Relaxed surfaces of WYN2 (P-1)

Miller indices refer to the conventional cell with roughly a = 6.5 Å, b = 6.5 Å, c = 5.5 Å, alpha = 107.1°, beta = 90.0°, gamma = 60.0°. A slab's termination, or an adsorbate's site, needn't be the most stable one. Unless it was free, the lattice is the bulk crystal's, which may come from another functional.

A (01-1) slab (24 N, 12 W and 12 Y atoms), relaxed in r2SCAN+rVV10:
48
Lattice="6.3686 0 0 3.1591 6.4398 0 0 0 26.9568" pbc="T T F"
N 5.569 2.299 7.57
Y 3.939 3.884 7.635
Y 7.121 3.995 7.583
N 2.318 2.167 7.671
N 8.734 5.707 7.715
N 5.513 5.781 7.754
W 0.607 0.81 8.017
W 4.078 0.824 8.037
W 5.653 2.233 9.827
W 2.261 2.195 9.859
N 0.712 0.634 10.013
N 3.998 0.756 10.02
N 3.993 3.655 10.009
N 7.077 3.76 9.967
Y 5.526 5.454 10.035
Y 8.71 5.296 10.14
N 5.554 2.456 12.207
N 2.341 2.594 12.242
Y 0.783 0.811 12.259
Y 3.942 0.787 12.258
N 8.736 5.441 12.4
N 5.503 5.563 12.354
W 4.077 3.979 12.502
W 6.993 4.022 12.536
W 8.847 5.361 14.42
W 5.394 5.404 14.455
N 3.968 3.819 14.602
N 7.104 3.941 14.557
N 3.971 0.349 14.715
Y 5.528 2.132 14.698
Y 2.37 2.156 14.699
N 0.758 0.487 14.75
Y 7.129 4.087 16.817
N 2.313 2.187 16.937
N 5.599 2.309 16.944
Y 3.944 3.928 16.922
N 5.478 5.727 16.948
N 8.762 5.623 16.99
W 0.659 0.71 17.13
W 4.05 0.748 17.097
W 2.234 2.119 18.92
W 5.705 2.133 18.939
N 3.958 3.601 19.202
N 7.105 3.676 19.242
N 3.994 0.776 19.285
Y 5.532 5.499 19.321
N 0.743 0.644 19.387
Y 8.718 5.388 19.374
